Relaxed structures from a DFT study of Bi on C's site at the intrinsic stacking fault on (111) in C (Fd-3m)

They can include metastable forms, forms that only their symmetry keeps from distorting, and reference structures, such as a clean host or a free molecule. Many lattices were held, and may come from another functional. Learned potentials proposed many of the starting structures, and made any amorphous part.

A periodic cell with the fault and a point defect at one site (1 Bi and 263 C atoms, charge +1), relaxed in r2SCAN:
264
Lattice="7.5537 -4.3611 0 0 8.7223 0 0 0 22.6721" pbc="T T T"
C 3.778 -2.181 1.508
C 6.296 -2.181 1.509
C 0.001 0 1.508
C 2.519 0 1.508
C 5.037 0 1.508
C 1.26 2.18 1.508
C 3.778 2.181 1.509
C 6.296 2.18 1.508
C 0.001 4.36 1.508
C 2.519 4.361 1.508
C 5.037 4.361 1.508
C 1.26 6.541 1.509
C 5.036 -2.907 2.019
C 1.26 -0.727 2.02
C 3.777 -0.727 2.019
C 6.295 -0.727 2.019
C 0.001 1.453 2.019
C 2.519 1.454 2.02
C 5.038 1.454 2.019
C 1.26 3.633 2.018
C 3.779 3.635 2.019
C 6.296 3.634 2.018
C 0.001 5.814 2.019
C 2.519 5.814 2.019
C 5.036 -2.907 3.555
C 1.26 -0.728 3.556
C 3.777 -0.727 3.553
C 6.295 -0.726 3.555
C 0.001 1.454 3.556
C 2.52 1.454 3.556
C 5.038 1.454 3.555
C 1.26 3.633 3.553
C 3.779 3.635 3.555
C 6.297 3.634 3.553
C 0.001 5.813 3.555
C 2.519 5.813 3.555
C 6.295 -3.634 4.065
C 2.52 -1.456 4.065
C 5.034 -1.452 4.065
C 1.26 0.727 4.066
C 3.78 0.727 4.065
C 6.296 0.727 4.068
C 0 2.908 4.065
C 2.52 2.908 4.065
C 5.04 2.909 4.065
C 1.26 5.084 4.065
C 3.778 5.088 4.068
C 0.001 7.267 4.065
C 6.293 -3.633 5.6
C 5.032 -1.451 5.599
C 7.552 -1.452 5.6
C 1.26 0.727 5.602
C 3.782 0.728 5.6
C 6.296 0.727 5.608
C 2.522 2.909 5.6
C 5.042 2.91 5.599
C 1.26 5.082 5.599
C 3.778 5.088 5.608
C 0.001 7.264 5.6
C 2.52 7.264 5.6
C 3.777 -2.181 6.118
C 6.286 -2.175 6.103
C 2.524 -0.003 6.107
C 5.036 0.001 6.118
C 1.26 2.185 6.107
C 3.789 2.186 6.103
C 6.298 2.181 6.118
C 0.001 4.359 6.118
C 2.52 4.359 6.118
C 5.038 4.362 6.118
C 7.551 4.359 6.107
C 1.26 6.529 6.104
C 6.278 -2.171 7.631
C 2.528 -0.006 7.637
C 1.26 2.19 7.637
C 3.796 2.191 7.631
C 7.546 4.356 7.637
C 1.26 6.521 7.631
C 5.037 0.002 7.661
C 6.299 2.179 7.661
C 0 4.359 7.661
C 2.521 4.359 7.661
C 5.038 4.363 7.661
C 3.776 6.541 7.661
C 7.522 -2.889 8.116
C 2.553 1.472 8.116
C 1.26 7.957 8.116
C 5.033 -2.904 8.17
C 3.778 -0.727 8.175
C 6.291 -0.725 8.171
C 5.042 1.457 8.171
C 1.26 3.634 8.175
C 3.784 3.636 8.171
C 6.296 3.634 8.175
C 0.002 5.809 8.17
C 2.519 5.809 8.171
C 7.521 -2.888 9.626
C 2.553 1.473 9.626
C 1.26 7.956 9.626
C 5.031 -2.903 9.718
C 3.779 -0.728 9.728
C 6.289 -0.724 9.718
C 5.043 1.458 9.718
C 1.26 3.635 9.728
C 3.786 3.637 9.718
C 6.295 3.633 9.728
C 0.003 5.807 9.718
C 2.518 5.807 9.718
C 1.26 0.727 9.856
C 6.285 -3.627 10.236
C 5.032 -1.451 10.248
C 7.543 -1.448 10.236
C 3.79 0.734 10.236
C 6.296 0.727 10.242
C 2.532 2.913 10.236
C 5.043 2.91 10.248
C 1.26 5.081 10.248
C 3.778 5.088 10.242
C 0.002 7.255 10.236
C 2.518 7.255 10.236
C 5.02 -1.444 11.824
C 7.485 -1.39 11.84
Bi 1.26 0.726 11.783
C 6.296 0.726 11.819
C 3.869 0.755 11.84
C 7.534 2.814 11.839
C 5.054 2.917 11.824
C 2.589 2.971 11.839
C 1.26 5.068 11.824
C 3.778 5.088 11.819
C 6.206 5.116 11.84
C 2.54 7.176 11.84
C 6.258 -0.679 12.347
C 7.532 1.396 12.347
C 5.098 1.462 12.347
C 3.816 3.682 12.347
C 2.542 5.758 12.347
C 4.976 5.823 12.347
C 3.778 -0.727 12.363
C 1.26 3.634 12.363
C 6.296 3.634 12.363
C 7.251 -2.732 12.48
C 2.823 1.629 12.48
C 1.26 7.644 12.48
C 3.775 -0.725 13.934
C 6.282 -0.712 13.93
C 7.548 1.434 13.93
C 5.057 1.457 13.93
C 1.26 3.63 13.934
C 3.791 3.65 13.93
C 6.299 3.636 13.934
C 2.525 5.795 13.93
C 5.017 5.818 13.93
C 7.49 -2.87 13.981
C 2.583 1.491 13.981
C 1.26 7.921 13.981
C 5.03 -1.451 14.448
C 1.26 0.727 14.441
C 5.043 2.911 14.448
C 1.26 5.081 14.448
C 7.541 -1.433 14.474
C 3.803 0.728 14.474
C 6.296 0.727 14.456
C 2.533 2.928 14.474
C 7.544 2.885 14.474
C 3.778 5.088 14.456
C 6.271 5.089 14.474
C 2.53 7.246 14.474
C 5.036 -1.454 15.992
C 7.551 -1.443 16.001
C 1.26 0.727 15.984
C 3.789 0.724 16.001
C 6.295 0.727 15.996
C 2.523 2.918 16.001
C 5.037 2.908 15.992
C 7.547 2.898 16.001
C 1.26 5.087 15.992
C 3.778 5.088 15.996
C 6.284 5.085 16.001
C 2.526 7.26 16.001
C 3.781 -2.183 16.51
C 6.292 -2.179 16.507
C 2.522 -0.002 16.5
C 5.04 -0.002 16.51
C 1.26 2.185 16.5
C 3.781 2.182 16.507
C 6.292 2.178 16.51
C 0 4.365 16.51
C 2.519 4.365 16.51
C 5.033 4.359 16.51
C 7.551 4.359 16.5
C 1.26 6.538 16.507
C 3.78 -2.182 18.044
C 6.295 -2.18 18.042
C 0.001 0 18.039
C 2.519 0 18.039
C 5.038 -0.002 18.044
C 1.26 2.18 18.039
C 3.779 2.181 18.042
C 6.293 2.179 18.044
C 0.001 4.363 18.044
C 2.518 4.363 18.044
C 5.035 4.36 18.044
C 1.26 6.54 18.042
C 5.037 -2.908 18.555
C 1.26 -0.727 18.55
C 3.778 -0.727 18.553
C 6.296 -0.727 18.555
C 0.001 1.453 18.55
C 2.519 1.454 18.55
C 5.036 1.453 18.555
C 1.26 3.635 18.552
C 3.777 3.634 18.555
C 6.295 3.634 18.553
C 0 5.815 18.555
C 2.519 5.815 18.555
C 5.037 -2.908 20.089
C 1.26 -0.727 20.087
C 3.777 -0.727 20.088
C 6.296 -0.727 20.089
C 0.001 1.453 20.087
C 2.518 1.453 20.087
C 5.036 1.453 20.089
C 1.26 3.634 20.088
C 3.777 3.634 20.089
C 6.296 3.634 20.088
C 0.001 5.815 20.089
C 2.519 5.815 20.089
C 6.296 -3.634 20.599
C 2.518 -1.454 20.599
C 5.036 -1.454 20.599
C 1.26 0.727 20.598
C 3.777 0.727 20.599
C 6.295 0.727 20.6
C 0.001 2.907 20.599
C 2.519 2.907 20.599
C 5.036 2.907 20.599
C 1.26 5.088 20.599
C 3.778 5.088 20.6
C 0.001 7.269 20.599
C 6.296 -3.634 22.134
C 2.519 -1.454 22.134
C 5.036 -1.454 22.135
C 1.26 0.727 22.134
C 3.777 0.727 22.134
C 6.296 0.727 22.135
C 0.001 2.907 22.134
C 2.519 2.907 22.134
C 5.037 2.907 22.135
C 1.26 5.087 22.135
C 3.778 5.088 22.135
C 0.001 7.269 22.134
C 3.777 -2.181 22.645
C 6.296 -2.181 22.645
C 0.001 0 22.645
C 2.518 0 22.645
C 5.036 0 22.645
C 1.26 2.18 22.645
C 3.778 2.181 22.645
C 6.296 2.18 22.645
C 0.001 4.361 22.645
C 2.519 4.361 22.645
C 5.037 4.361 22.645
C 1.26 6.541 22.645

A periodic cell with the fault and a point defect at one site (1 Bi and 263 C atoms, charge +1), relaxed in r2SCAN:
264
Lattice="7.5537 -4.3611 0 0 8.7223 0 0 0 22.6721" pbc="T T T"
C 3.777 -2.181 1.504
C 6.295 -2.181 1.505
C 0.001 0 1.504
C 2.518 0 1.504
C 5.036 0 1.504
C 1.26 2.18 1.504
C 3.777 2.18 1.505
C 6.296 2.18 1.504
C 0 4.361 1.504
C 2.519 4.361 1.504
C 5.037 4.361 1.504
C 1.26 6.542 1.505
C 5.036 -2.907 2.015
C 1.26 -0.727 2.016
C 3.776 -0.726 2.013
C 6.295 -0.727 2.015
C 0.001 1.453 2.016
C 2.518 1.453 2.016
C 5.037 1.454 2.015
C 1.26 3.633 2.014
C 3.778 3.634 2.015
C 6.297 3.635 2.014
C 0.001 5.814 2.015
C 2.519 5.814 2.015
C 3.776 -0.726 3.547
C 1.259 3.632 3.547
C 6.297 3.635 3.547
C 5.035 -2.907 3.551
C 1.26 -0.727 3.553
C 6.294 -0.726 3.551
C 0.001 1.454 3.553
C 2.518 1.454 3.553
C 5.038 1.455 3.551
C 3.779 3.635 3.551
C 0.001 5.813 3.551
C 2.518 5.813 3.551
C 6.295 -3.634 4.061
C 2.518 -1.454 4.061
C 5.031 -1.451 4.057
C 1.26 0.727 4.067
C 3.778 0.727 4.061
C 6.295 0.727 4.063
C 0 2.907 4.061
C 2.519 2.908 4.061
C 5.042 2.911 4.057
C 1.26 5.082 4.057
C 3.777 5.088 4.063
C 0.001 7.268 4.061
C 6.292 -3.631 5.597
C 7.55 -1.452 5.597
C 5.027 -1.448 5.589
C 1.26 0.727 5.608
C 3.781 0.73 5.597
C 6.295 0.727 5.6
C 2.523 2.909 5.597
C 5.046 2.913 5.588
C 1.26 5.077 5.589
C 3.777 5.088 5.6
C 0.001 7.264 5.597
C 2.518 7.264 5.597
C 6.276 -2.169 6.091
C 2.521 -0.001 6.114
C 5.034 0.003 6.111
C 7.553 -0.003 6.111
C 1.26 2.183 6.114
C 3.797 2.192 6.091
C 6.299 2.181 6.111
C 2.52 4.358 6.111
C 5.039 4.365 6.111
C 7.552 4.36 6.114
C 1.26 6.52 6.091
C 3.774 6.542 6.111
C 6.261 -2.16 7.608
C 3.812 2.201 7.608
C 1.26 6.502 7.608
C 2.532 -0.007 7.655
C 5.036 0.007 7.653
C 7.549 -0.004 7.653
C 1.26 2.196 7.655
C 6.302 2.178 7.653
C 2.524 4.357 7.653
C 5.037 4.368 7.653
C 7.541 4.354 7.655
C 3.771 6.539 7.653
C 7.491 -2.87 8.118
C 2.582 1.491 8.118
C 1.26 7.922 8.118
C 3.782 -0.729 8.173
C 6.282 -0.715 8.166
C 7.551 1.436 8.166
C 5.053 1.46 8.166
C 1.26 3.64 8.174
C 3.791 3.646 8.166
C 6.291 3.632 8.174
C 2.522 5.798 8.166
C 5.02 5.821 8.166
C 7.253 -2.733 9.605
C 2.82 1.628 9.605
C 1.26 7.648 9.605
C 3.779 -0.727 9.719
C 6.257 -0.682 9.728
C 7.535 1.398 9.728
C 5.095 1.465 9.728
C 1.26 3.636 9.72
C 6.294 3.634 9.719
C 3.816 3.679 9.728
C 2.538 5.759 9.728
C 4.978 5.826 9.728
C 7.484 -1.389 10.238
C 6.295 0.727 10.249
C 3.868 0.756 10.237
C 7.534 2.815 10.237
C 2.589 2.972 10.238
C 3.777 5.088 10.249
C 6.205 5.117 10.238
C 2.539 7.176 10.237
C 5.02 -1.444 10.253
Bi 1.26 0.727 10.278
C 5.053 2.918 10.253
C 1.259 5.069 10.253
C 6.284 -3.627 11.841
C 5.032 -1.451 11.829
C 7.543 -1.448 11.841
C 3.789 0.734 11.841
C 6.296 0.727 11.829
C 2.53 2.914 11.841
C 5.041 2.91 11.829
C 1.26 5.084 11.829
C 3.778 5.088 11.829
C 0.001 7.256 11.841
C 2.518 7.256 11.841
C 1.26 0.727 12.199
C 5.03 -2.905 12.36
C 3.779 -0.728 12.352
C 6.29 -0.723 12.36
C 5.043 1.457 12.36
C 1.26 3.636 12.353
C 3.783 3.639 12.36
C 6.294 3.633 12.353
C 0 5.808 12.36
C 2.52 5.808 12.36
C 7.525 -2.89 12.451
C 2.549 1.471 12.451
C 1.26 7.961 12.451
C 5.03 -2.905 13.929
C 3.774 -0.725 13.929
C 6.29 -0.723 13.929
C 5.043 1.457 13.929
C 1.259 3.631 13.93
C 3.783 3.639 13.929
C 6.299 3.636 13.929
C 0 5.808 13.93
C 2.519 5.808 13.929
C 7.524 -2.89 13.987
C 2.549 1.471 13.987
C 1.26 7.961 13.987
C 5.033 -1.452 14.445
C 6.295 0.727 14.446
C 5.04 2.91 14.445
C 1.26 5.084 14.445
C 3.777 5.088 14.446
C 7.547 -1.443 14.465
C 1.26 0.727 14.486
C 3.79 0.728 14.465
C 2.526 2.918 14.465
C 7.549 2.896 14.465
C 6.282 5.089 14.465
C 2.524 7.257 14.465
C 5.036 -1.453 15.987
C 7.553 -1.446 15.996
C 1.26 0.727 16.005
C 3.785 0.724 15.996
C 6.295 0.727 15.988
C 2.52 2.915 15.996
C 5.037 2.908 15.987
C 7.548 2.902 15.996
C 1.259 5.087 15.987
C 3.777 5.088 15.988
C 6.288 5.085 15.996
C 2.524 7.263 15.996
C 3.78 -2.182 16.504
C 6.293 -2.179 16.502
C 2.522 -0.002 16.507
C 5.039 -0.001 16.504
C 1.26 2.185 16.507
C 3.78 2.182 16.502
C 6.293 2.179 16.504
C 0 4.364 16.504
C 2.519 4.364 16.504
C 5.034 4.36 16.504
C 7.551 4.359 16.507
C 1.26 6.539 16.502
C 3.779 -2.182 18.039
C 6.295 -2.18 18.038
C 2.52 -0.001 18.04
C 5.038 -0.001 18.039
C 1.26 2.182 18.04
C 3.779 2.181 18.038
C 6.294 2.179 18.039
C 0.001 4.363 18.039
C 2.519 4.363 18.039
C 5.035 4.36 18.039
C 7.553 4.36 18.04
C 1.26 6.54 18.038
C 1.26 -0.728 18.549
C 0 1.454 18.549
C 2.519 1.454 18.549
C 5.037 -2.908 18.55
C 3.779 -0.728 18.55
C 6.296 -0.727 18.55
C 5.036 1.453 18.55
C 1.26 3.636 18.55
C 3.777 3.634 18.55
C 6.294 3.633 18.55
C 0 5.815 18.55
C 2.519 5.815 18.55
C 5.037 -2.908 20.085
C 1.259 -0.727 20.085
C 3.778 -0.728 20.085
C 6.296 -0.727 20.085
C 0 1.454 20.085
C 2.519 1.454 20.085
C 5.036 1.453 20.085
C 1.26 3.635 20.085
C 3.777 3.634 20.085
C 6.295 3.634 20.085
C 0.001 5.815 20.085
C 2.519 5.815 20.085
C 6.295 -3.635 20.595
C 2.519 -1.454 20.595
C 5.037 -1.454 20.596
C 1.26 0.727 20.594
C 3.777 0.726 20.595
C 6.295 0.726 20.596
C 0.001 2.907 20.596
C 2.518 2.907 20.595
C 5.036 2.907 20.596
C 1.26 5.088 20.596
C 3.778 5.088 20.596
C 0 7.268 20.595
C 6.296 -3.635 22.131
C 2.518 -1.454 22.131
C 5.037 -1.454 22.131
C 1.26 0.727 22.13
C 3.777 0.727 22.131
C 6.295 0.726 22.131
C 0.001 2.907 22.131
C 2.519 2.907 22.131
C 5.036 2.907 22.131
C 1.26 5.088 22.131
C 3.778 5.088 22.131
C 0.001 7.268 22.131
C 3.777 -2.181 22.641
C 6.295 -2.181 22.642
C 0.001 0 22.641
C 2.518 0 22.641
C 5.036 0 22.641
C 1.26 2.18 22.641
C 3.777 2.18 22.642
C 6.295 2.18 22.641
C 0.001 4.361 22.641
C 2.519 4.361 22.641
C 5.037 4.361 22.641
C 1.26 6.542 22.642

A periodic cell with the fault and a point defect at one site (1 Bi and 263 C atoms, charge +1), relaxed in r2SCAN:
264
Lattice="7.5537 -4.3611 0 0 8.7223 0 0 0 22.6721" pbc="T T T"
C 6.294 -2.18 1.499
C 0.001 0 1.497
C 2.518 -0.001 1.499
C 5.035 0 1.497
C 1.259 2.181 1.499
C 3.778 2.181 1.5
C 6.296 2.181 1.499
C -0.001 4.362 1.499
C 2.518 4.36 1.497
C 5.037 4.362 1.499
C 1.259 6.54 1.499
C 3.777 6.54 1.499
C 5.036 -2.908 2.011
C 7.553 -2.907 2.009
C 3.778 -0.728 2.009
C 6.292 -0.725 2.008
C 2.518 1.454 2.011
C 5.038 1.454 2.009
C 1.258 3.635 2.009
C 3.778 3.635 2.009
C 6.298 3.636 2.008
C 0 5.815 2.011
C 2.518 5.811 2.008
C 1.259 7.994 2.009
C 5.036 -2.907 3.549
C 7.55 -2.906 3.543
C 3.778 -0.731 3.544
C 6.291 -0.724 3.542
C 2.518 1.454 3.547
C 5.04 1.455 3.544
C 1.256 3.637 3.543
C 3.78 3.637 3.544
C 6.3 3.637 3.542
C 0 5.815 3.549
C 2.518 5.81 3.542
C 1.259 7.992 3.544
C 7.544 -1.448 4.047
C 5.046 2.913 4.047
C 2.518 7.257 4.047
C 6.295 -3.633 4.06
C 5.036 -1.454 4.06
C 1.255 0.724 4.052
C 3.782 0.724 4.052
C 6.295 0.728 4.06
C 2.518 2.912 4.052
C 1.259 5.088 4.06
C 3.778 5.088 4.06
C 0.001 7.268 4.06
C 6.294 -3.633 5.603
C 5.036 -1.455 5.602
C 7.537 -1.444 5.574
C 1.249 0.721 5.583
C 3.787 0.721 5.583
C 6.296 0.728 5.603
C 2.518 2.919 5.583
C 5.053 2.917 5.574
C 1.257 5.088 5.603
C 3.779 5.088 5.602
C 2.518 7.249 5.574
C 0.001 7.267 5.602
C 6.292 -2.18 6.114
C 2.518 -0.039 6.062
C 5.041 -0.003 6.115
C 7.552 0.002 6.114
C 1.225 2.2 6.062
C 3.811 2.2 6.062
C 6.298 2.182 6.114
C 2.518 4.367 6.115
C 5.038 4.363 6.114
C 7.549 4.358 6.115
C 1.259 6.539 6.114
C 3.778 6.539 6.114
C 2.518 -0.036 7.572
C 1.228 2.199 7.572
C 3.809 2.199 7.572
C 3.779 -2.181 7.663
C 6.294 -2.182 7.664
C 5.047 -0.006 7.664
C 6.296 2.179 7.663
C 0.001 4.363 7.664
C 2.518 4.374 7.664
C 5.035 4.363 7.663
C 7.543 4.355 7.664
C 1.257 6.541 7.663
C 2.518 1.454 7.799
C 5.036 -2.907 8.182
C 7.542 -2.919 8.177
C 3.793 -0.731 8.176
C 6.306 -0.733 8.188
C 5.048 1.443 8.176
C 6.285 3.628 8.188
C 1.263 3.65 8.177
C 3.773 3.65 8.177
C 0 5.815 8.182
C 2.518 5.827 8.188
C 1.243 7.991 8.177
C 5.036 -2.907 9.736
C 6.311 -0.736 9.741
Bi 2.518 1.454 9.723
C 6.279 3.625 9.741
C 0 5.815 9.736
C 2.518 5.834 9.741
C 7.465 -2.93 9.758
C 3.842 -0.793 9.757
C 5.125 1.431 9.757
C 1.235 3.723 9.757
C 3.802 3.723 9.758
C 1.195 7.93 9.758
C 5.072 -1.502 10.261
C 7.553 -1.453 10.28
C 6.355 0.72 10.261
C 5.037 2.908 10.28
C 7.518 2.859 10.261
C 1.236 5.143 10.261
C 3.801 5.143 10.261
C 6.235 5.081 10.261
C 2.518 7.267 10.28
C 0.952 0.55 10.401
C 4.084 0.55 10.401
C 2.518 3.262 10.401
C 5.049 -1.469 11.845
C 6.315 0.724 11.845
C 7.541 2.892 11.845
C 1.252 5.107 11.845
C 3.784 5.107 11.845
C 6.275 5.084 11.845
C 2.518 -1.45 11.851
C 1.192 0.688 11.899
C 3.844 0.688 11.899
C 0.003 2.906 11.851
C 5.033 2.906 11.851
C 2.518 2.985 11.899
C 5.036 -2.907 12.373
C 7.528 -2.908 12.395
C 3.791 -0.748 12.394
C 6.3 -0.73 12.367
C 2.518 1.454 12.365
C 5.062 1.453 12.394
C 6.289 3.631 12.367
C 1.247 3.657 12.395
C 3.789 3.657 12.394
C 0 5.815 12.373
C 2.518 5.821 12.367
C 1.246 7.974 12.394
C 5.036 -2.908 13.936
C 7.543 -2.904 13.944
C 3.78 -0.738 13.944
C 6.294 -0.726 13.933
C 2.518 1.454 13.93
C 5.047 1.457 13.944
C 1.251 3.642 13.944
C 3.786 3.642 13.944
C 6.296 3.635 13.933
C 0 5.815 13.936
C 2.518 5.814 13.933
C 1.257 7.984 13.944
C 1.256 0.725 14.449
C 3.78 0.725 14.449
C 2.518 2.911 14.449
C 5.038 -1.456 14.454
C 7.55 -1.451 14.456
C 6.298 0.726 14.454
C 5.041 2.91 14.456
C 7.552 2.905 14.454
C 1.258 5.091 14.454
C 3.779 5.091 14.454
C 6.292 5.087 14.454
C 2.518 7.263 14.456
C 5.038 -1.455 15.988
C 7.552 -1.453 15.989
C 1.259 0.727 15.984
C 3.777 0.727 15.985
C 6.297 0.726 15.988
C 2.518 2.907 15.984
C 5.038 2.908 15.989
C 7.553 2.906 15.988
C 1.259 5.09 15.988
C 3.777 5.09 15.988
C 6.293 5.087 15.988
C 2.518 7.267 15.989
C 3.778 -2.181 16.5
C 6.295 -2.181 16.5
C 0 0 16.497
C 2.518 0 16.496
C 5.037 -0.001 16.497
C 1.259 2.181 16.496
C 3.778 2.181 16.496
C 6.295 2.18 16.5
C 0.001 4.361 16.5
C 2.518 4.362 16.497
C 5.036 4.361 16.5
C 1.259 6.542 16.5
C 3.778 -2.181 18.034
C 6.295 -2.181 18.034
C 0.001 0 18.033
C 2.518 0 18.032
C 5.036 0 18.033
C 1.259 2.18 18.032
C 3.777 2.18 18.032
C 6.295 2.18 18.034
C 0.001 4.361 18.034
C 2.518 4.361 18.033
C 5.036 4.361 18.034
C 1.259 6.542 18.034
C 5.036 -2.908 18.545
C 1.259 -0.727 18.544
C 3.777 -0.727 18.544
C 6.295 -0.727 18.544
C 0.001 1.453 18.544
C 2.518 1.454 18.543
C 5.036 1.454 18.544
C 1.259 3.634 18.544
C 3.777 3.634 18.544
C 6.295 3.634 18.544
C 0 5.815 18.545
C 2.518 5.815 18.544
C 5.036 -2.908 20.079
C 1.259 -0.727 20.079
C 3.777 -0.727 20.079
C 6.295 -0.727 20.079
C 0.001 1.453 20.079
C 2.518 1.454 20.078
C 5.036 1.454 20.079
C 1.259 3.634 20.079
C 3.777 3.634 20.079
C 6.295 3.634 20.079
C 0 5.815 20.079
C 2.518 5.815 20.079
C 6.295 -3.634 20.589
C 2.518 -1.454 20.59
C 5.036 -1.454 20.589
C 1.26 0.727 20.589
C 3.777 0.727 20.589
C 6.295 0.727 20.589
C 0 2.907 20.59
C 2.518 2.907 20.589
C 5.036 2.907 20.59
C 1.259 5.088 20.589
C 3.777 5.088 20.589
C 0.001 7.268 20.589
C 6.295 -3.634 22.124
C 2.518 -1.454 22.125
C 5.036 -1.454 22.124
C 1.26 0.727 22.124
C 3.777 0.727 22.125
C 6.295 0.727 22.124
C 0 2.907 22.125
C 2.518 2.907 22.125
C 5.036 2.907 22.125
C 1.259 5.088 22.124
C 3.777 5.088 22.124
C 0.001 7.269 22.124
C 3.777 -2.181 22.635
C 6.295 -2.181 22.635
C 0.001 0 22.634
C 2.518 0 22.636
C 5.036 0 22.635
C 1.259 2.18 22.636
C 3.777 2.18 22.636
C 6.296 2.181 22.635
C 0 4.361 22.635
C 2.518 4.36 22.635
C 5.037 4.361 22.635
C 1.259 6.541 22.635
